Relaxed crystal structures

GdRu2SiC (Cmcm), relaxed in PBE:
{"group": "Cmcm", "cell": {"a": 3.844, "b": 11.101, "c": 7.171}, "sites": [["Gd", "4c", 0, 0.4512, 0.25], ["Ru", "8f", 0, 0.1642, 0.0575], ["Si", "4c", 0, 0.73, 0.25], ["C", "4a", 0, 0, 0]]}

TiNbC2 (R-3m), relaxed in PBE:
{"group": "R-3m", "cell": {"a": 3.123, "c": 15.257}, "sites": [["Ti", "3a", 0, 0, 0], ["Nb", "3b", 0, 0, 0.5], ["C", "6c", 0, 0, 0.2519]]}

Ti2WC3 (P-3m1), relaxed in PBE:
{"group": "P-3m1", "cell": {"a": 3.067, "c": 7.54}, "sites": [["W", "1a", 0, 0, 0], ["Ti", "2d", "1/3", "2/3", 0.3341], ["C", "2d", "1/3", "2/3", 0.8325], ["C", "1b", 0, 0, 0.5]]}

ZrNbC2 (R-3m), relaxed in PBE:
{"group": "R-3m", "cell": {"a": 3.241, "c": 15.941}, "sites": [["Zr", "3a", 0, 0, 0], ["Nb", "3b", 0, 0, 0.5], ["C", "6c", 0, 0, 0.2461]]}

Zr2TaC3 (P-3m1), relaxed in PBE:
{"group": "P-3m1", "cell": {"a": 3.265, "c": 8.031}, "sites": [["Ta", "1a", 0, 0, 0], ["Zr", "2d", "1/3", "2/3", 0.3305], ["C", "2d", "1/3", "2/3", 0.8448], ["C", "1b", 0, 0, 0.5]]}

Zr2TaC3 (C2/m), relaxed in PBE:
{"group": "C2/m", "cell": {"a": 5.655, "b": 9.802, "c": 5.665, "beta": 109.35}, "sites": [["Ta", "4g", 0, 0.1668, 0], ["Zr", "2b", 0, 0.5, 0], ["Zr", "2c", 0, 0, 0.5], ["Zr", "4h", 0, 0.666, 0.5], ["C", "4i", 0.2394, 0, 0.2396], ["C", "8j", 0.2505, 0.33, 0.2406]]}

Zr5Ta3C7 (Cm), relaxed in PBE:
{"group": "Cm", "cell": {"a": 11.262, "b": 6.532, "c": 6.539, "beta": 125.69}, "sites": [["Ta", "4b", 0, 0.262, 0.7425], ["Ta", "2a", 0.7502, 0, 0.2543], ["Zr", "4b", -0.0003, 0.257, 0.2601], ["Zr", "2a", 0.7503, 0, 0.7538], ["Zr", "2a", 0.2493, 0, 0.2525], ["Zr", "2a", 0.2496, 0, 0.7527], ["C", "2a", 0.4998, 0, 0.511], ["C", "2a", 0.9955, 0, 0.5095], ["C", "2a", 0.5043, 0, 0.998], ["C", "4b", 0.7554, 0.2446, 0.5035], ["C", "4b", 0.2443, 0.2547, 0.0025]]}

Zr5Ta3C8 (R-3m), relaxed in PBE:
{"group": "R-3m", "cell": {"a": 6.516, "c": 16.008}, "sites": [["Ta", "9e", 0.5, 0, 0], ["Zr", "3a", 0, 0, 0], ["Zr", "3b", 0, 0, 0.5], ["Zr", "9d", 0.5, 0, 0.5], ["C", "6c", 0, 0, 0.2545], ["C", "18h", 0.4967, 0.5033, 0.2533]]}

Zr2TaC3 (Immm), relaxed in PBE:
{"group": "Immm", "cell": {"a": 3.265, "b": 9.815, "c": 4.622}, "sites": [["Ta", "2a", 0, 0, 0], ["Zr", "4g", 0, 0.3329, 0], ["C", "2c", 0.5, 0.5, 0], ["C", "4h", 0, 0.3404, 0.5]]}
